Relaxed structures: Fm-3m Co2FeAl(111) on R-3c Al2O3(0001)

4 cells of Co2FeAl(111) on 3 of Al2O3(0001), with [1-10] along [10-10]; the film is strained by +3.1% and +3.1% in the plane and −3.4% along its normal. The learned potential PET-MAD placed the film on the substrate, for up to three pairs of terminations. DFT then relaxed up to 6 Å on each side of the interface, with the rest of the substrate held and the rest of the film rigid, and the same atoms of each slab alone.

The interface (64 Al, 32 Co, 16 Fe and 72 O atoms), relaxed in r2SCAN+rVV10:
184
Lattice="0 8.2256 0 -7.1236 -4.1128 0 0 0 43.2" pbc="T T F"
Al -2.374 -1.37 7.006
Al -4.748 2.742 7.006
Al 0.001 2.742 7.006
O -6.32 -2.845 7.199
O -4.053 -1.332 7.199
O -6.249 0.062 7.199
O -1.5 0.062 7.199
O -3.945 1.268 7.199
O -6.427 2.781 7.199
O -1.678 2.781 7.199
O -3.874 4.175 7.199
O -1.571 5.381 7.199
Al -2.374 1.37 8.082
Al -4.749 5.483 8.082
Al 0 5.483 8.082
Al -4.749 0 8.345
Al 0 0 8.345
Al -2.374 4.112 8.345
O -5.489 -1.463 9.345
O -3.112 0.089 9.346
O -5.646 1.371 9.347
O -0.896 1.371 9.347
O -3.115 2.649 9.345
O -5.486 4.202 9.346
O -0.737 4.202 9.346
O -3.271 5.484 9.347
O -0.74 6.762 9.345
Al -4.749 2.741 10.22
Al 0 2.741 10.22
Al -2.374 6.854 10.22
Al -4.749 -2.742 10.677
Al -2.375 1.371 10.677
Al 0 5.484 10.677
O -6.396 -2.631 11.523
O -3.829 -1.371 11.523
O -6.396 -0.111 11.523
O -1.647 -0.111 11.523
O -4.022 1.482 11.523
O -6.203 2.742 11.523
O -1.454 2.742 11.523
O -4.022 4.001 11.523
O -1.647 5.595 11.523
Al -4.749 0 12.361
Al 0 0 12.361
Al -2.374 4.113 12.361
Al -2.374 -1.371 12.844
Al -4.749 2.742 12.844
Al 0 2.742 12.844
O -5.476 -1.259 13.682
O -3.295 0 13.682
O -5.476 1.26 13.682
O -0.727 1.259 13.682
O -3.102 2.853 13.682
O -5.669 4.113 13.682
O -0.92 4.113 13.682
O -3.102 5.372 13.682
O -0.727 6.966 13.682
Al -4.749 -2.742 14.52
Al -2.374 1.371 14.52
Al 0 5.484 14.52
Al -4.749 0 15.002
Al 0 0 15.002
Al -2.374 4.113 15.002
O -6.203 -2.742 15.84
O -4.022 -1.482 15.84
O -6.396 0.111 15.84
O -1.647 0.111 15.84
O -3.829 1.371 15.84
O -6.396 2.63 15.84
O -1.647 2.631 15.84
O -4.022 4.224 15.84
O -1.454 5.484 15.84
Al -2.374 -1.371 16.678
Al -4.749 2.742 16.678
Al 0 2.742 16.678
Al -4.749 -2.742 17.161
Al -2.374 1.371 17.161
Al 0 5.484 17.161
O -5.669 -1.371 17.999
O -3.102 -0.111 17.999
O -5.476 1.482 17.999
O -0.727 1.482 17.999
O -3.295 2.742 17.999
O -5.476 4.001 17.999
O -0.727 4.001 17.999
O -3.102 5.595 17.999
O -0.92 6.855 17.999
Al -4.768 0.03 18.859
Al -7.091 4.113 18.858
Al -2.385 4.084 18.865
Al -2.378 6.848 19.166
Al -4.746 2.747 19.363
Al 0 2.74 19.363
O -6.382 -2.886 20.15
O -6.184 0.023 20.148
O -3.903 -1.304 20.239
O -1.563 -0.088 20.234
O -4.01 1.274 20.19
O -6.391 2.835 20.189
O -1.682 2.863 20.152
O -3.841 4.129 20.212
O -1.664 5.493 20.236
Al -7.081 1.362 21.234
Al -2.402 1.418 21.227
Al -4.768 5.459 21.238
Al -4.767 0.011 21.49
Al -7.089 4.111 21.484
Al -2.376 4.105 21.507
Al -2.343 -1.322 21.633
O -5.512 -1.429 22.225
O -0.863 1.354 22.194
O -0.754 4.161 22.232
O -3.165 0.072 22.318
O -3.184 5.517 22.346
O -0.729 6.814 22.322
O -5.602 1.32 22.41
O -3.111 2.721 22.417
O -5.537 4.178 22.415
Al -0.018 2.704 22.926
Al -4.763 2.718 23.179
Fe -2.689 6.339 24.318
Fe -6.036 0.574 24.413
Fe -2.447 2.616 24.448
Fe -5.955 4.703 24.45
Co -3.665 0.488 25.04
Co -0.123 6.686 25.038
Co -3.71 4.519 25.244
Co -0.097 2.571 25.255
Al -4.876 -1.549 25.894
Al -1.282 0.521 25.889
Al -4.886 2.506 25.909
Al -1.282 4.596 25.886
Co -2.485 6.661 26.627
Co -6.049 0.493 26.725
Co -2.484 2.539 26.731
Co -6.054 4.604 26.732
Fe -3.668 0.485 27.529
Fe -0.12 6.665 27.527
Fe -0.111 2.549 27.615
Fe -3.676 4.596 27.596
Co -4.862 -1.563 28.337
Co -1.302 0.486 28.333
Co -4.864 2.542 28.33
Co -1.296 4.604 28.335
Al -2.486 6.66 29.116
Al -6.043 0.5 29.152
Al -2.494 2.545 29.153
Al -6.046 4.596 29.153
Co -3.671 0.495 29.976
Co -0.109 2.551 29.976
Co -3.671 4.607 29.976
Co -0.109 6.664 29.976
Fe -4.859 -1.562 30.763
Fe -1.297 0.495 30.763
Fe -4.859 2.551 30.763
Fe -1.297 4.607 30.763
Co -6.046 0.495 31.551
Co -2.484 2.551 31.551
Co -6.046 4.608 31.551
Co -2.484 6.664 31.551
Al -3.671 0.495 32.338
Al -0.109 2.551 32.338
Al -3.671 4.607 32.338
Al -0.109 6.664 32.338
Co -4.859 -1.562 33.125
Co -1.297 0.495 33.125
Co -4.859 2.551 33.125
Co -1.297 4.607 33.125
Fe -6.046 0.495 33.912
Fe -2.484 2.551 33.912
Fe -6.046 4.608 33.912
Fe -2.484 6.664 33.912
Co -3.671 0.495 34.699
Co -0.109 2.551 34.699
Co -3.671 4.607 34.699
Co -0.109 6.664 34.699
Al -4.859 -1.562 35.486
Al -1.297 0.495 35.486
Al -4.859 2.551 35.486
Al -1.297 4.607 35.486
Co -6.046 0.495 36.274
Co -2.484 2.551 36.274
Co -6.046 4.608 36.274
Co -2.484 6.664 36.274

The strained slab of Fm-3m Co2FeAl(111) alone (16 Al, 32 Co and 16 Fe atoms), relaxed in r2SCAN+rVV10:
64
Lattice="0 8.2256 0 -7.1236 -4.1128 0 0 0 25.6" pbc="T T F"
Fe -5.944 -3.426 6.88
Fe -2.383 -1.369 6.88
Fe -5.944 0.687 6.88
Fe -2.383 2.743 6.88
Co -3.567 0.692 7.556
Co -0.005 2.748 7.556
Co -3.567 4.804 7.556
Co -0.005 6.861 7.556
Al -4.755 -1.366 8.316
Al -1.194 0.69 8.316
Al -4.755 2.746 8.316
Al -1.194 4.803 8.316
Co -5.944 -3.425 9.138
Co -2.382 -1.368 9.138
Co -5.944 0.688 9.138
Co -2.382 2.745 9.138
Fe -3.569 0.689 9.999
Fe -0.007 2.745 9.999
Fe -3.569 4.802 9.999
Fe -0.007 6.858 9.999
Co -4.757 -1.37 10.764
Co -1.195 0.687 10.764
Co -4.757 2.743 10.764
Co -1.195 4.8 10.764
Al -5.944 -3.425 11.578
Al -2.382 -1.368 11.578
Al -5.944 0.688 11.578
Al -2.382 2.744 11.578
Co -3.568 0.69 12.406
Co -0.006 2.746 12.406
Co -3.568 4.803 12.406
Co -0.006 6.859 12.406
Fe -4.755 -1.367 13.194
Fe -1.194 0.69 13.194
Fe -4.755 2.746 13.194
Fe -1.194 4.803 13.194
Co -5.943 -3.423 13.981
Co -2.381 -1.367 13.981
Co -5.943 0.69 13.981
Co -2.381 2.746 13.981
Al -3.568 0.69 14.768
Al -0.006 2.746 14.768
Al -3.568 4.803 14.768
Al -0.006 6.859 14.768
Co -4.755 -1.367 15.555
Co -1.194 0.69 15.555
Co -4.755 2.746 15.555
Co -1.194 4.803 15.555
Fe -5.943 -3.423 16.342
Fe -2.381 -1.367 16.342
Fe -5.943 0.69 16.342
Fe -2.381 2.746 16.342
Co -3.568 0.69 17.13
Co -0.006 2.746 17.13
Co -3.568 4.803 17.13
Co -0.006 6.859 17.13
Al -4.755 -1.367 17.917
Al -1.194 0.69 17.917
Al -4.755 2.746 17.917
Al -1.194 4.803 17.917
Co -5.943 -3.423 18.704
Co -2.381 -1.367 18.704
Co -5.943 0.69 18.704
Co -2.381 2.746 18.704

The interface (64 Al, 32 Co, 16 Fe and 72 O atoms), relaxed in r2SCAN+rVV10:
184
Lattice="0 8.2256 0 -7.1236 -4.1128 0 0 0 43.2" pbc="T T F"
Al -2.374 -1.37 6.988
Al -4.748 2.742 6.988
Al 0.001 2.742 6.988
O -6.32 -2.845 7.181
O -4.053 -1.332 7.18
O -6.249 0.062 7.18
O -1.5 0.062 7.18
O -3.945 1.268 7.181
O -6.427 2.781 7.18
O -1.678 2.781 7.18
O -3.874 4.175 7.18
O -1.571 5.381 7.181
Al -2.374 1.37 8.063
Al -4.749 5.483 8.063
Al 0 5.483 8.063
Al -4.749 0 8.326
Al 0 0 8.326
Al -2.374 4.112 8.326
O -5.489 -1.463 9.326
O -3.112 0.089 9.327
O -5.646 1.371 9.328
O -0.896 1.371 9.328
O -3.115 2.649 9.326
O -5.486 4.202 9.327
O -0.737 4.202 9.327
O -3.271 5.484 9.328
O -0.74 6.762 9.326
Al -4.749 2.741 10.202
Al 0 2.741 10.202
Al -2.374 6.854 10.202
Al -4.749 -2.742 10.659
Al -2.375 1.371 10.659
Al 0 5.484 10.659
O -6.396 -2.631 11.504
O -3.829 -1.371 11.504
O -6.396 -0.111 11.504
O -1.647 -0.111 11.504
O -4.022 1.482 11.504
O -6.203 2.742 11.504
O -1.454 2.742 11.504
O -4.022 4.001 11.504
O -1.647 5.595 11.504
Al -4.749 0 12.342
Al 0 0 12.342
Al -2.374 4.113 12.342
Al -2.374 -1.371 12.825
Al -4.749 2.742 12.825
Al 0 2.742 12.825
O -5.476 -1.259 13.663
O -3.295 0 13.663
O -5.476 1.26 13.663
O -0.727 1.259 13.663
O -3.102 2.853 13.663
O -5.669 4.113 13.663
O -0.92 4.113 13.663
O -3.102 5.372 13.663
O -0.727 6.966 13.663
Al -4.749 -2.742 14.501
Al -2.374 1.371 14.501
Al 0 5.484 14.501
Al -4.749 0 14.984
Al 0 0 14.984
Al -2.374 4.113 14.984
O -6.203 -2.742 15.822
O -4.022 -1.482 15.822
O -6.396 0.111 15.822
O -1.647 0.111 15.822
O -3.829 1.371 15.822
O -6.396 2.63 15.822
O -1.647 2.631 15.822
O -4.022 4.224 15.822
O -1.454 5.484 15.822
Al -2.374 -1.371 16.66
Al -4.749 2.742 16.66
Al 0 2.742 16.66
Al -4.749 -2.742 17.142
Al -2.374 1.371 17.142
Al 0 5.484 17.142
O -5.669 -1.371 17.98
O -3.102 -0.111 17.98
O -5.476 1.482 17.98
O -0.727 1.482 17.98
O -3.295 2.742 17.98
O -5.476 4.001 17.98
O -0.727 4.001 17.98
O -3.102 5.595 17.98
O -0.92 6.855 17.98
Al -4.721 0.003 18.841
Al -2.391 4.135 18.841
Al -0.011 8.2 18.841
Al 0 2.742 19.144
Al -2.374 -1.371 19.339
Al -4.749 2.742 19.346
O -4.002 1.221 20.128
O -6.439 2.855 20.128
O -3.806 4.15 20.128
O -6.42 -2.734 20.197
O -4.004 -1.28 20.197
O -6.295 -0.08 20.197
O -1.481 -0.005 20.197
O -1.531 2.815 20.198
O -1.638 5.398 20.197
Al -2.397 1.346 21.205
Al -4.716 5.478 21.206
Al -0.011 5.516 21.206
Al -4.725 -0.001 21.475
Al -2.386 4.134 21.475
Al -0.013 8.206 21.474
Al 0 2.741 21.616
O -5.601 1.372 22.167
O -3.136 2.689 22.168
O -5.509 4.165 22.167
O -5.499 -1.417 22.281
O -0.853 1.357 22.281
O -0.772 4.172 22.28
O -3.199 0.098 22.487
O -3.233 5.407 22.488
O -0.69 6.836 22.487
Al -4.748 2.743 22.892
Al -2.374 -1.37 23.252
Al -3.562 0.766 24.407
Al -7.053 2.706 24.407
Al -3.626 4.761 24.408
Al -7.116 -1.361 24.546
Co -4.717 -1.349 25.133
Co -1.179 0.663 25.125
Co -1.213 4.819 25.133
Co -4.746 2.746 25.197
Fe -2.369 -1.364 25.775
Fe -5.937 -3.426 25.878
Fe -5.928 0.688 25.879
Fe -2.371 2.752 25.878
Co -7.121 -1.368 26.816
Co -3.558 0.684 26.765
Co -3.553 4.808 26.766
Co -0.002 6.861 26.765
Al -4.734 -1.368 27.582
Al -1.193 0.678 27.579
Al -4.745 2.747 27.587
Al -1.188 4.813 27.582
Co -5.934 -3.418 28.332
Co -2.37 -1.366 28.316
Co -5.934 0.688 28.332
Co -2.367 2.747 28.332
Fe -7.117 -1.362 29.17
Fe -3.554 0.694 29.153
Fe -7.117 2.751 29.153
Fe -3.555 4.807 29.154
Co -4.741 -1.361 29.988
Co -1.179 0.696 29.988
Co -4.741 2.752 29.988
Co -1.179 4.809 29.988
Al -5.928 -3.417 30.775
Al -2.367 -1.361 30.775
Al -5.928 0.696 30.775
Al -2.367 2.752 30.775
Co -7.116 -1.361 31.562
Co -3.554 0.696 31.562
Co -7.116 2.752 31.562
Co -3.554 4.809 31.562
Fe -4.741 -1.361 32.349
Fe -1.179 0.696 32.349
Fe -4.741 2.752 32.349
Fe -1.179 4.809 32.349
Co -5.928 -3.417 33.136
Co -2.367 -1.361 33.136
Co -5.928 0.696 33.136
Co -2.367 2.752 33.136
Al -7.116 -1.361 33.924
Al -3.554 0.696 33.924
Al -7.116 2.752 33.924
Al -3.554 4.809 33.924
Co -4.741 -1.361 34.711
Co -1.179 0.696 34.711
Co -4.741 2.752 34.711
Co -1.179 4.809 34.711
Fe -5.928 -3.417 35.498
Fe -2.367 -1.361 35.498
Fe -5.928 0.696 35.498
Fe -2.367 2.752 35.498
Co -7.116 -1.361 36.285
Co -3.554 0.696 36.285
Co -7.116 2.752 36.285
Co -3.554 4.809 36.285

The strained slab of Fm-3m Co2FeAl(111) alone (16 Al, 32 Co and 16 Fe atoms), relaxed in r2SCAN+rVV10:
64
Lattice="0 8.2256 0 -7.1236 -4.1128 0 0 0 25.6" pbc="T T F"
Al -7.116 -1.361 6.863
Al -3.554 0.695 6.863
Al -7.116 2.752 6.863
Al -3.554 4.808 6.863
Co -4.748 -1.372 7.565
Co -1.186 0.685 7.565
Co -4.748 2.741 7.565
Co -1.186 4.798 7.565
Fe -5.933 -3.424 8.311
Fe -2.371 -1.368 8.311
Fe -5.933 0.689 8.311
Fe -2.371 2.745 8.311
Co -7.122 -1.372 9.2
Co -3.561 0.684 9.2
Co -7.122 2.741 9.2
Co -3.561 4.797 9.2
Al -4.749 -1.374 9.983
Al -1.187 0.682 9.983
Al -4.749 2.738 9.983
Al -1.187 4.795 9.983
Co -5.936 0.683 10.747
Co -2.374 2.739 10.747
Co -5.936 4.795 10.747
Co -2.374 6.852 10.747
Fe -7.121 -1.369 11.588
Fe -3.559 0.687 11.588
Fe -7.121 2.744 11.588
Fe -3.559 4.8 11.588
Co -4.747 -1.37 12.406
Co -1.185 0.686 12.406
Co -4.747 2.743 12.406
Co -1.185 4.799 12.406
Al -5.934 -3.426 13.194
Al -2.372 -1.37 13.194
Al -5.934 0.686 13.194
Al -2.372 2.743 13.194
Co -7.121 -1.37 13.981
Co -3.559 0.687 13.981
Co -7.121 2.743 13.981
Co -3.559 4.799 13.981
Fe -4.747 -1.37 14.768
Fe -1.185 0.686 14.768
Fe -4.747 2.743 14.768
Fe -1.185 4.799 14.768
Co -5.934 -3.426 15.555
Co -2.372 -1.37 15.555
Co -5.934 0.686 15.555
Co -2.372 2.743 15.555
Al -7.121 -1.37 16.342
Al -3.559 0.687 16.342
Al -7.121 2.743 16.342
Al -3.559 4.799 16.342
Co -4.747 -1.37 17.13
Co -1.185 0.686 17.13
Co -4.747 2.743 17.13
Co -1.185 4.799 17.13
Fe -5.934 -3.426 17.917
Fe -2.372 -1.37 17.917
Fe -5.934 0.686 17.917
Fe -2.372 2.743 17.917
Co -7.121 -1.37 18.704
Co -3.559 0.687 18.704
Co -7.121 2.743 18.704
Co -3.559 4.799 18.704

The interface (64 Al, 32 Co, 16 Fe and 72 O atoms), relaxed in r2SCAN+rVV10:
184
Lattice="0 8.2256 0 -7.1236 -4.1128 0 0 0 43.2" pbc="T T F"
Al -2.374 -1.37 6.98
Al -4.748 2.742 6.98
Al 0.001 2.742 6.98
O -6.32 -2.845 7.172
O -4.053 -1.332 7.172
O -6.249 0.062 7.172
O -1.5 0.062 7.172
O -3.945 1.268 7.172
O -6.427 2.781 7.172
O -1.678 2.781 7.172
O -3.874 4.175 7.172
O -1.571 5.381 7.172
Al -2.374 1.37 8.055
Al -4.749 5.483 8.055
Al 0 5.483 8.055
Al -4.749 0 8.318
Al 0 0 8.318
Al -2.374 4.112 8.318
O -5.489 -1.463 9.318
O -3.112 0.089 9.319
O -5.646 1.371 9.32
O -0.896 1.371 9.32
O -3.115 2.649 9.318
O -5.486 4.202 9.319
O -0.737 4.202 9.319
O -3.271 5.484 9.32
O -0.74 6.762 9.318
Al -4.749 2.741 10.194
Al 0 2.741 10.194
Al -2.374 6.854 10.194
Al -4.749 -2.742 10.65
Al -2.375 1.371 10.65
Al 0 5.484 10.65
O -6.396 -2.631 11.496
O -3.829 -1.371 11.496
O -6.396 -0.111 11.496
O -1.647 -0.111 11.496
O -4.022 1.482 11.496
O -6.203 2.742 11.496
O -1.454 2.742 11.496
O -4.022 4.001 11.496
O -1.647 5.595 11.496
Al -4.749 0 12.334
Al 0 0 12.334
Al -2.374 4.113 12.334
Al -2.374 -1.371 12.817
Al -4.749 2.742 12.817
Al 0 2.742 12.817
O -5.476 -1.259 13.655
O -3.295 0 13.655
O -5.476 1.26 13.655
O -0.727 1.259 13.655
O -3.102 2.853 13.655
O -5.669 4.113 13.655
O -0.92 4.113 13.655
O -3.102 5.372 13.655
O -0.727 6.966 13.655
Al -4.749 -2.742 14.493
Al -2.374 1.371 14.493
Al 0 5.484 14.493
Al -4.749 0 14.976
Al 0 0 14.976
Al -2.374 4.113 14.976
O -6.203 -2.742 15.813
O -4.022 -1.482 15.813
O -6.396 0.111 15.813
O -1.647 0.111 15.813
O -3.829 1.371 15.813
O -6.396 2.63 15.813
O -1.647 2.631 15.813
O -4.022 4.224 15.813
O -1.454 5.484 15.813
Al -2.374 -1.371 16.652
Al -4.749 2.742 16.652
Al 0 2.742 16.652
Al -4.749 -2.742 17.134
Al -2.374 1.371 17.134
Al 0 5.484 17.134
O -5.669 -1.371 17.972
O -3.102 -0.111 17.972
O -5.476 1.482 17.972
O -0.727 1.482 17.972
O -3.295 2.742 17.972
O -5.476 4.001 17.972
O -0.727 4.001 17.972
O -3.102 5.595 17.972
O -0.92 6.855 17.972
Al -4.749 0 18.767
Al 0 0 18.825
Al -2.374 4.113 18.816
Al -4.753 2.745 19.297
Al -0.001 2.738 19.297
Al -2.371 6.855 19.297
O -4.02 -1.284 20.108
O -6.224 0.011 20.109
O -4.004 1.273 20.11
O -1.64 2.837 20.143
O -3.846 4.114 20.143
O -1.637 5.387 20.144
O -6.381 -2.852 20.178
O -1.462 0.013 20.178
O -6.407 2.835 20.177
Al -2.376 1.392 21.103
Al -4.729 5.473 21.103
Al -0.018 5.469 21.106
Al -4.749 -0.001 21.285
Al -2.374 4.112 21.43
Al -7.122 4.112 21.455
O -5.395 -1.392 22.262
O -3.222 0.136 22.262
O -5.628 1.254 22.265
O -3.069 2.673 22.284
O -0.78 4.226 22.283
O -3.273 5.434 22.282
O -0.821 1.38 22.352
O -5.516 4.134 22.354
O -0.786 6.823 22.353
Al -7.003 -1.278 22.869
Al -2.519 -1.316 22.865
Al -4.725 2.592 22.868
Co -4.758 0.008 24.109
Co -1.541 1.808 24.218
Co -4.804 4.541 24.223
Co -0.802 6.009 24.227
Fe -0.01 0.008 25.096
Fe -3.662 2.135 25.202
Fe -0.029 4.001 25.198
Fe -3.464 6.219 25.199
Co -5.942 -2.042 25.757
Co -2.394 0.006 25.759
Co -5.941 2.056 25.762
Co -2.384 4.12 25.773
Al -4.759 0.006 26.608
Al -1.206 2.044 26.64
Al -4.771 4.137 26.642
Al -1.176 6.178 26.643
Co -0.009 0.008 27.441
Co -3.564 -2.042 27.479
Co -3.581 2.066 27.48
Co -0.007 4.11 27.477
Fe -5.945 -2.049 28.265
Fe -2.384 0.008 28.264
Fe -5.947 2.064 28.264
Fe -2.384 4.12 28.263
Co -4.758 0.009 29.049
Co -1.199 2.064 29.056
Co -4.758 4.12 29.056
Co -1.195 6.176 29.055
Al -3.571 -2.049 29.901
Al -0.009 0.008 29.901
Al -3.571 2.064 29.901
Al -0.009 4.121 29.901
Co -5.945 -2.049 30.688
Co -2.384 0.008 30.688
Co -5.945 2.064 30.688
Co -2.384 4.121 30.688
Fe -4.758 0.008 31.475
Fe -1.196 2.064 31.475
Fe -4.758 4.121 31.475
Fe -1.196 6.177 31.475
Co -3.571 -2.049 32.263
Co -0.009 0.008 32.263
Co -3.571 2.064 32.263
Co -0.009 4.121 32.263
Al -5.945 -2.049 33.05
Al -2.384 0.008 33.05
Al -5.945 2.064 33.05
Al -2.384 4.121 33.05
Co -4.758 0.008 33.837
Co -1.196 2.064 33.837
Co -4.758 4.121 33.837
Co -1.196 6.177 33.837
Fe -3.571 -2.049 34.624
Fe -0.009 0.008 34.624
Fe -3.571 2.064 34.624
Fe -0.009 4.121 34.624
Co -5.945 -2.049 35.411
Co -2.384 0.008 35.411
Co -5.945 2.064 35.411
Co -2.384 4.121 35.411
Al -4.758 0.008 36.198
Al -1.196 2.064 36.198
Al -4.758 4.121 36.198
Al -1.196 6.177 36.198

The strained slab of Fm-3m Co2FeAl(111) alone (16 Al, 32 Co and 16 Fe atoms), relaxed in r2SCAN+rVV10:
64
Lattice="0 8.2256 0 -7.1236 -4.1128 0 0 0 25.6" pbc="T T F"
Co -4.762 -0.011 6.845
Co -1.2 2.046 6.845
Co -4.762 4.102 6.845
Co -1.2 6.159 6.845
Fe -3.571 -2.059 7.642
Fe -0.01 -0.003 7.642
Fe -3.571 2.053 7.642
Fe -0.01 4.11 7.642
Co -5.944 -2.049 8.211
Co -2.382 0.008 8.211
Co -5.944 2.064 8.211
Co -2.382 4.121 8.211
Al -4.756 0.003 9.191
Al -1.195 2.06 9.191
Al -4.756 4.116 9.191
Al -1.195 6.173 9.191
Co -3.568 -2.053 9.967
Co -0.007 0.004 9.967
Co -3.568 2.06 9.967
Co -0.007 4.117 9.967
Fe -5.943 -2.053 10.762
Fe -2.381 0.004 10.762
Fe -5.943 2.06 10.762
Fe -2.381 4.117 10.762
Co -4.755 0.005 11.572
Co -1.193 2.061 11.572
Co -4.755 4.117 11.572
Co -1.193 6.174 11.572
Al -3.568 -2.051 12.406
Al -0.006 0.005 12.406
Al -3.568 2.062 12.406
Al -0.006 4.118 12.406
Co -5.942 -2.051 13.194
Co -2.38 0.005 13.194
Co -5.942 2.062 13.194
Co -2.38 4.118 13.194
Fe -4.755 0.005 13.981
Fe -1.193 2.062 13.981
Fe -4.755 4.118 13.981
Fe -1.193 6.174 13.981
Co -3.568 -2.051 14.768
Co -0.006 0.005 14.768
Co -3.568 2.062 14.768
Co -0.006 4.118 14.768
Al -5.942 -2.051 15.555
Al -2.38 0.005 15.555
Al -5.942 2.062 15.555
Al -2.38 4.118 15.555
Co -4.755 0.005 16.342
Co -1.193 2.062 16.342
Co -4.755 4.118 16.342
Co -1.193 6.174 16.342
Fe -3.568 -2.051 17.13
Fe -0.006 0.005 17.13
Fe -3.568 2.062 17.13
Fe -0.006 4.118 17.13
Co -5.942 -2.051 17.917
Co -2.38 0.005 17.917
Co -5.942 2.062 17.917
Co -2.38 4.118 17.917
Al -4.755 0.005 18.704
Al -1.193 2.062 18.704
Al -4.755 4.118 18.704
Al -1.193 6.174 18.704
